Relaxed structures from a DFT study of interstitial Mg at the Lomer edge dislocation in Si (Fd-3m)

They can include metastable forms and reference structures, such as a clean host or a free molecule. Learned potentials proposed many of the starting structures, and made any amorphous part.

The defect in the dipole's cell (MgSi560), relaxed in r2SCAN:
561
Lattice="19.118 -19.3038 -1.9265 19.1181 19.3038 1.9234 0 0 15.3992" pbc="T T T"
Si 19.196 -17.248 -0.001
Si 21.214 -15.866 -0.002
Si 17.391 -15.836 -0.001
Si 15.894 -11.677 -0.001
Si 19.628 -11.738 -0.002
Si 23.468 -11.735 -0.002
Si 12.123 -11.557 -0.001
Si 25.449 -10.374 -0.003
Si 10.192 -10.29 -0.001
Si 14.048 -10.293 -0.001
Si 17.784 -10.317 -0.001
Si 21.552 -10.345 -0.002
Si 8.274 -6.471 -0.001
Si 12.116 -6.47 -0.001
Si 15.827 -6.307 -0.001
Si 19.532 -6.193 -0.002
Si 23.396 -6.169 -0.003
Si 27.342 -6.056 -0.008
Si 31.284 -6.056 -0.01
Si 10.194 -5.237 -0.001
Si 6.491 -5.021 -0.001
Si 13.899 -5.02 -0.001
Si 17.58 -4.814 -0.002
Si 21.397 -4.806 -0.002
Si 25.293 -4.749 -0.012
Si 33.336 -4.748 -0.013
Si 29.317 -4.628 -0.035
Si 9.005 -1.243 -0.001
Si 11.387 -1.243 -0.001
Si 5.41 -0.765 0
Si 14.981 -0.763 -0.002
Si 1.538 -0.708 -0.001
Si 18.852 -0.707 -0.002
Si 22.719 -0.665 -0.005
Si 35.902 -0.665 -0.007
Si 26.643 -0.528 -0.017
Si 31.968 -0.534 -0.016
Si 18.847 -18.59 1.924
Si 17.58 -14.482 1.924
Si 21.394 -14.496 1.923
Si 19.532 -13.105 1.924
Si 23.396 -13.137 1.923
Si 15.826 -12.991 1.923
Si 10.194 -9.01 1.924
Si 14.049 -9.008 1.923
Si 17.784 -8.981 1.924
Si 21.552 -8.955 1.923
Si 25.448 -8.94 1.923
Si 29.313 -8.932 1.922
Si 8.261 -7.745 1.924
Si 12.126 -7.745 1.924
Si 15.894 -7.621 1.923
Si 19.629 -7.56 1.923
Si 23.471 -7.57 1.923
Si 27.375 -7.491 1.922
Si 10.195 -3.991 1.924
Si 6.584 -3.72 1.924
Si 13.808 -3.719 1.924
Si 17.392 -3.457 1.923
Si 21.215 -3.436 1.923
Si 25.14 -3.366 1.923
Si 33.49 -3.366 1.922
Si 29.311 -3.238 1.922
Si 8.507 -2.476 1.924
Si 11.884 -2.477 1.924
Si 4.986 -2.097 1.925
Si 15.405 -2.095 1.923
Si 19.201 -2.049 1.923
Si 23.05 -2.01 1.923
Si 35.576 -2.013 1.922
Si 27.025 -1.9 1.922
Si 31.595 -1.908 1.922
Mg 29.304 -0.322 1.923
Si 7.94 1.895 1.924
Si 12.452 1.895 1.924
Si 3.937 2.022 1.925
Si 16.453 2.023 1.923
Si 20.309 2.054 1.923
Si 24.096 2.098 1.923
Si 34.522 2.104 1.922
Si 27.622 2.477 1.922
Si 30.997 2.478 1.922
Si 10.196 3.11 1.924
Si 6.044 3.342 1.924
Si 14.347 3.343 1.924
Si 18.293 3.44 1.923
Si 22.113 3.468 1.923
Si 25.693 3.721 1.922
Si 32.924 3.725 1.923
Si 29.309 3.994 1.922
Si 8.258 7.481 1.924
Si 12.132 7.481 1.924
Si 16.038 7.568 1.924
Si 19.876 7.566 1.923
Si 23.61 7.626 1.923
Si 27.381 7.746 1.923
Si 10.196 8.922 1.923
Si 14.059 8.93 1.923
Si 17.953 8.959 1.924
Si 21.721 8.987 1.923
Si 25.456 9.009 1.923
Si 23.681 12.995 1.923
Si 16.112 13.134 1.923
Si 19.976 13.11 1.923
Si 18.112 14.498 1.923
Si 21.928 14.488 1.923
Si 19.198 -17.247 3.85
Si 21.215 -15.866 3.849
Si 15.893 -11.678 3.849
Si 19.629 -11.738 3.848
Si 23.468 -11.735 3.848
Si 12.125 -11.554 3.849
Si 25.449 -10.374 3.848
Si 10.192 -10.29 3.849
Si 14.049 -10.292 3.848
Si 17.783 -10.317 3.848
Si 21.552 -10.345 3.848
Si 8.274 -6.47 3.849
Si 12.116 -6.47 3.848
Si 15.827 -6.308 3.848
Si 19.532 -6.192 3.847
Si 23.396 -6.169 3.848
Si 10.194 -5.236 3.849
Si 6.49 -5.021 3.849
Si 13.899 -5.021 3.848
Si 17.58 -4.814 3.848
Si 21.397 -4.805 3.848
Si 9.005 -1.243 3.849
Si 11.387 -1.243 3.849
Si 5.41 -0.765 3.85
Si 14.981 -0.763 3.849
Si 18.851 -0.707 3.849
Si 7.546 0.545 3.849
Si 12.845 0.546 3.849
Si 16.788 0.671 3.849
Si 20.661 0.714 3.848
Si 10.195 4.571 3.849
Si 6.17 4.74 3.849
Si 14.22 4.74 3.849
Si 18.111 4.808 3.849
Si 21.922 4.821 3.849
Si 25.605 5.025 3.847
Si 33.015 5.028 3.848
Si 8.233 6.034 3.849
Si 12.158 6.034 3.849
Si 16.111 6.167 3.849
Si 19.972 6.2 3.849
Si 23.676 6.312 3.847
Si 27.39 6.471 3.848
Si 31.229 6.472 3.848
Si 17.954 10.348 3.849
Si 21.722 10.322 3.848
Si 25.456 10.295 3.847
Si 14.059 10.362 3.849
Si 16.035 11.733 3.849
Si 19.877 11.743 3.848
Si 23.612 11.682 3.847
Si 12.134 11.812 3.849
Si 22.118 15.844 3.848
Si 18.293 15.868 3.848
Si 20.309 17.252 3.848
Si 17.393 -15.835 3.851
Si 27.343 -6.056 3.853
Si 31.283 -6.056 3.855
Si 25.293 -4.75 3.857
Si 33.336 -4.748 3.857
Si 29.317 -4.628 3.879
Si 1.538 -0.708 3.85
Si 22.719 -0.665 3.852
Si 35.902 -0.665 3.85
Si 26.643 -0.529 3.862
Si 31.968 -0.534 3.86
Si 3.603 0.669 3.85
Si 24.519 0.777 3.858
Si 34.102 0.778 3.853
Si 28.102 1.282 3.882
Si 30.516 1.284 3.884
Si 29.31 5.233 3.852
Si 18.848 -18.592 5.774
Si 17.583 -14.48 5.776
Si 21.395 -14.495 5.774
Si 19.534 -13.103 5.774
Si 23.396 -13.136 5.773
Si 15.832 -12.985 5.777
Si 10.194 -9.009 5.774
Si 14.05 -9.007 5.773
Si 17.785 -8.98 5.772
Si 21.552 -8.954 5.773
Si 25.448 -8.94 5.775
Si 29.313 -8.932 5.774
Si 8.261 -7.745 5.774
Si 12.126 -7.744 5.773
Si 15.894 -7.62 5.773
Si 19.629 -7.559 5.772
Si 23.471 -7.569 5.774
Si 27.373 -7.491 5.779
Si 10.195 -3.991 5.774
Si 6.584 -3.72 5.774
Si 13.807 -3.719 5.774
Si 17.391 -3.458 5.773
Si 21.217 -3.435 5.773
Si 25.157 -3.34 5.772
Si 33.466 -3.337 5.773
Si 29.311 -3.117 5.769
Si 8.506 -2.476 5.774
Si 11.884 -2.477 5.774
Si 4.987 -2.098 5.775
Si 15.404 -2.096 5.773
Si 19.2 -2.049 5.774
Si 23.057 -2.019 5.774
Si 35.569 -2.02 5.773
Si 27.05 -1.89 5.775
Si 31.568 -1.895 5.776
Si 7.94 1.895 5.774
Si 12.451 1.895 5.774
Si 3.938 2.022 5.775
Si 16.452 2.024 5.774
Si 20.307 2.056 5.774
Si 24.091 2.104 5.779
Si 34.525 2.106 5.777
Si 27.6 2.494 5.825
Si 31.017 2.496 5.825
Si 10.196 3.11 5.774
Si 6.044 3.342 5.774
Si 14.346 3.343 5.774
Si 18.292 3.44 5.775
Si 22.109 3.472 5.777
Si 25.678 3.736 5.78
Si 32.939 3.738 5.78
Si 29.308 3.988 5.778
Si 8.258 7.481 5.774
Si 12.132 7.481 5.774
Si 16.038 7.569 5.774
Si 19.875 7.567 5.774
Si 23.61 7.624 5.773
Si 27.379 7.748 5.772
Si 10.196 8.923 5.774
Si 14.059 8.93 5.774
Si 17.953 8.959 5.774
Si 21.721 8.987 5.772
Si 25.454 9.011 5.772
Si 23.681 12.995 5.772
Si 16.112 13.134 5.774
Si 19.975 13.111 5.773
Si 18.111 14.499 5.774
Si 21.928 14.488 5.773
Si 19.198 -17.248 7.698
Si 21.215 -15.866 7.698
Si 17.392 -15.838 7.698
Si 15.899 -11.67 7.699
Si 19.631 -11.735 7.698
Si 23.469 -11.734 7.699
Si 12.125 -11.553 7.698
Si 25.45 -10.373 7.7
Si 10.192 -10.289 7.699
Si 14.05 -10.291 7.698
Si 17.788 -10.312 7.699
Si 21.554 -10.343 7.698
Si 8.273 -6.471 7.699
Si 12.116 -6.47 7.699
Si 15.827 -6.308 7.698
Si 19.532 -6.193 7.698
Si 23.397 -6.165 7.697
Si 27.349 -6.036 7.697
Si 31.274 -6.036 7.696
Si 10.194 -5.237 7.699
Si 6.49 -5.021 7.699
Si 13.899 -5.021 7.699
Si 17.58 -4.814 7.698
Si 21.397 -4.805 7.698
Si 25.29 -4.739 7.697
Si 33.334 -4.739 7.697
Si 29.313 -4.577 7.698
Si 9.005 -1.243 7.698
Si 11.387 -1.243 7.699
Si 5.411 -0.765 7.7
Si 14.98 -0.763 7.698
Si 1.539 -0.709 7.7
Si 18.85 -0.707 7.699
Si 22.72 -0.665 7.698
Si 35.903 -0.665 7.697
Si 26.652 -0.543 7.698
Si 31.965 -0.544 7.699
Si 7.546 0.545 7.699
Si 12.845 0.545 7.699
Si 3.604 0.668 7.7
Si 16.787 0.671 7.698
Si 20.66 0.713 7.698
Si 24.526 0.769 7.698
Si 34.096 0.769 7.697
Si 28.121 1.234 7.717
Si 30.498 1.235 7.716
Si 10.195 4.571 7.699
Si 6.17 4.74 7.699
Si 14.219 4.741 7.699
Si 18.11 4.809 7.699
Si 21.917 4.825 7.701
Si 25.597 5.033 7.705
Si 33.022 5.035 7.704
Si 29.31 5.243 7.698
Si 8.233 6.034 7.699
Si 12.157 6.034 7.699
Si 16.11 6.168 7.7
Si 19.969 6.203 7.7
Si 23.67 6.318 7.702
Si 27.387 6.474 7.698
Si 31.232 6.476 7.697
Si 17.953 10.349 7.699
Si 21.721 10.324 7.696
Si 25.456 10.296 7.697
Si 14.06 10.361 7.702
Si 16.035 11.733 7.7
Si 19.876 11.744 7.697
Si 23.612 11.683 7.697
Si 12.136 11.81 7.706
Si 22.118 15.844 7.698
Si 18.292 15.868 7.699
Si 20.309 17.251 7.698
Si 18.848 -18.592 9.623
Si 17.582 -14.48 9.621
Si 21.395 -14.496 9.622
Si 19.534 -13.103 9.622
Si 23.396 -13.137 9.622
Si 15.832 -12.985 9.62
Si 10.194 -9.009 9.624
Si 14.05 -9.007 9.624
Si 17.785 -8.979 9.625
Si 21.554 -8.952 9.623
Si 25.45 -8.935 9.622
Si 29.313 -8.927 9.622
Si 8.261 -7.745 9.624
Si 12.126 -7.744 9.624
Si 15.894 -7.62 9.624
Si 19.63 -7.559 9.624
Si 23.472 -7.566 9.623
Si 27.376 -7.483 9.622
Si 10.195 -3.991 9.624
Si 6.584 -3.72 9.624
Si 13.807 -3.719 9.623
Si 17.392 -3.457 9.623
Si 21.217 -3.434 9.623
Si 25.162 -3.343 9.622
Si 33.461 -3.341 9.622
Si 29.31 -3.112 9.622
Si 8.506 -2.476 9.623
Si 11.884 -2.477 9.624
Si 4.986 -2.098 9.624
Si 15.405 -2.096 9.623
Si 19.201 -2.05 9.623
Si 23.057 -2.017 9.623
Si 35.567 -2.019 9.622
Si 27.055 -1.895 9.622
Si 31.564 -1.896 9.622
Si 7.94 1.895 9.624
Si 12.451 1.895 9.623
Si 3.938 2.022 9.624
Si 16.452 2.023 9.623
Si 20.307 2.055 9.622
Si 24.092 2.101 9.623
Si 34.524 2.103 9.622
Si 27.62 2.483 9.621
Si 31 2.483 9.622
Si 10.196 3.109 9.624
Si 6.045 3.342 9.624
Si 14.346 3.343 9.623
Si 18.293 3.439 9.623
Si 22.111 3.468 9.623
Si 25.692 3.721 9.622
Si 32.925 3.724 9.622
Si 29.31 3.996 9.622
Si 8.258 7.481 9.624
Si 12.131 7.481 9.624
Si 16.037 7.569 9.625
Si 19.872 7.57 9.623
Si 23.604 7.634 9.622
Si 27.379 7.75 9.622
Si 10.196 8.924 9.625
Si 14.06 8.93 9.626
Si 17.951 8.961 9.624
Si 21.715 8.993 9.622
Si 25.453 9.012 9.622
Si 23.681 12.995 9.623
Si 16.109 13.138 9.623
Si 19.975 13.11 9.623
Si 18.111 14.498 9.624
Si 21.927 14.488 9.623
Si 19.197 -17.247 11.547
Si 21.215 -15.866 11.547
Si 17.392 -15.835 11.546
Si 15.893 -11.678 11.549
Si 19.629 -11.737 11.547
Si 23.468 -11.735 11.546
Si 12.125 -11.554 11.548
Si 25.449 -10.373 11.545
Si 10.192 -10.29 11.549
Si 14.049 -10.292 11.549
Si 17.783 -10.317 11.549
Si 21.553 -10.345 11.547
Si 8.274 -6.47 11.549
Si 12.116 -6.47 11.549
Si 15.827 -6.307 11.549
Si 19.532 -6.192 11.548
Si 23.397 -6.165 11.548
Si 27.349 -6.035 11.548
Si 31.274 -6.036 11.548
Si 10.194 -5.236 11.549
Si 6.49 -5.021 11.549
Si 13.899 -5.021 11.548
Si 17.58 -4.814 11.548
Si 21.397 -4.805 11.548
Si 25.29 -4.739 11.548
Si 33.334 -4.739 11.548
Si 29.313 -4.576 11.546
Si 9.005 -1.243 11.548
Si 11.387 -1.243 11.549
Si 5.411 -0.765 11.549
Si 14.98 -0.763 11.548
Si 1.539 -0.709 11.549
Si 18.85 -0.706 11.548
Si 22.72 -0.665 11.548
Si 35.903 -0.665 11.546
Si 26.652 -0.543 11.547
Si 31.965 -0.544 11.545
Si 7.546 0.545 11.549
Si 12.845 0.545 11.548
Si 3.604 0.668 11.549
Si 16.788 0.671 11.547
Si 20.66 0.713 11.547
Si 24.526 0.769 11.547
Si 34.096 0.769 11.546
Si 28.121 1.234 11.527
Si 30.497 1.235 11.529
Si 10.195 4.57 11.549
Si 6.17 4.74 11.549
Si 14.22 4.74 11.548
Si 18.111 4.808 11.547
Si 21.917 4.825 11.545
Si 25.597 5.033 11.539
Si 33.022 5.035 11.54
Si 29.31 5.243 11.546
Si 8.233 6.033 11.549
Si 12.157 6.034 11.548
Si 16.112 6.166 11.548
Si 19.97 6.202 11.546
Si 23.669 6.318 11.543
Si 27.387 6.474 11.547
Si 31.232 6.476 11.547
Si 21.72 10.324 11.549
Si 25.456 10.296 11.548
Si 14.057 10.368 11.549
Si 17.952 10.351 11.549
Si 16.034 11.737 11.549
Si 19.876 11.744 11.549
Si 23.612 11.683 11.548
Si 12.132 11.821 11.549
Si 22.117 15.844 11.548
Si 18.29 15.869 11.548
Si 20.308 17.251 11.548
Si 27.599 2.494 13.418
Si 31.016 2.496 13.42
Si 18.847 -18.59 13.473
Si 17.58 -14.482 13.472
Si 21.394 -14.496 13.472
Si 19.532 -13.105 13.472
Si 23.396 -13.137 13.472
Si 15.826 -12.991 13.474
Si 10.194 -9.009 13.474
Si 14.049 -9.008 13.474
Si 17.784 -8.981 13.473
Si 21.552 -8.955 13.472
Si 25.447 -8.94 13.47
Si 29.313 -8.932 13.471
Si 8.261 -7.745 13.474
Si 12.126 -7.745 13.473
Si 15.894 -7.621 13.474
Si 19.629 -7.56 13.472
Si 23.471 -7.57 13.471
Si 27.373 -7.491 13.465
Si 10.195 -3.991 13.474
Si 6.584 -3.72 13.474
Si 13.807 -3.719 13.473
Si 17.392 -3.457 13.473
Si 21.217 -3.434 13.472
Si 25.157 -3.34 13.473
Si 33.466 -3.337 13.472
Si 29.311 -3.117 13.475
Si 8.506 -2.476 13.473
Si 11.884 -2.476 13.474
Si 4.987 -2.098 13.474
Si 15.405 -2.096 13.473
Si 19.2 -2.049 13.472
Si 23.057 -2.019 13.472
Si 35.569 -2.02 13.47
Si 27.05 -1.889 13.469
Si 31.567 -1.895 13.467
Si 7.94 1.895 13.474
Si 12.451 1.895 13.473
Si 3.938 2.022 13.474
Si 16.452 2.024 13.472
Si 20.307 2.056 13.472
Si 24.09 2.104 13.466
Si 34.524 2.106 13.466
Si 10.196 3.109 13.473
Si 6.044 3.342 13.474
Si 14.346 3.343 13.473
Si 18.293 3.439 13.472
Si 22.108 3.472 13.468
Si 25.677 3.737 13.464
Si 32.938 3.739 13.465
Si 29.307 3.989 13.466
Si 8.258 7.481 13.473
Si 12.132 7.481 13.473
Si 16.038 7.568 13.471
Si 19.876 7.566 13.472
Si 23.61 7.625 13.472
Si 27.379 7.748 13.472
Si 10.196 8.924 13.472
Si 14.06 8.929 13.471
Si 17.953 8.959 13.473
Si 21.721 8.987 13.473
Si 25.454 9.011 13.473
Si 23.681 12.995 13.473
Si 16.109 13.138 13.474
Si 19.974 13.111 13.474
Si 18.11 14.499 13.473
Si 21.927 14.489 13.473
Si 7.546 0.545 15.399
Si 12.845 0.546 15.398
Si 3.603 0.669 15.399
Si 16.789 0.671 15.397
Si 20.662 0.714 15.397
Si 24.519 0.777 15.387
Si 34.102 0.777 15.391
Si 28.102 1.282 15.361
Si 30.515 1.283 15.36
Si 10.195 4.571 15.398
Si 6.17 4.74 15.398
Si 14.22 4.74 15.398
Si 18.111 4.808 15.397
Si 21.922 4.821 15.397
Si 25.605 5.025 15.397
Si 33.014 5.028 15.396
Si 29.31 5.234 15.392
Si 8.233 6.034 15.398
Si 12.157 6.034 15.398
Si 16.111 6.168 15.397
Si 19.972 6.2 15.397
Si 23.676 6.312 15.398
Si 27.39 6.471 15.397
Si 31.229 6.473 15.396
Si 17.954 10.348 15.398
Si 21.722 10.322 15.397
Si 25.456 10.295 15.398
Si 14.061 10.36 15.395
Si 16.036 11.733 15.397
Si 19.877 11.743 15.397
Si 23.612 11.682 15.398
Si 12.137 11.81 15.391
Si 22.118 15.845 15.398
Si 18.292 15.869 15.398
Si 20.309 17.252 15.397
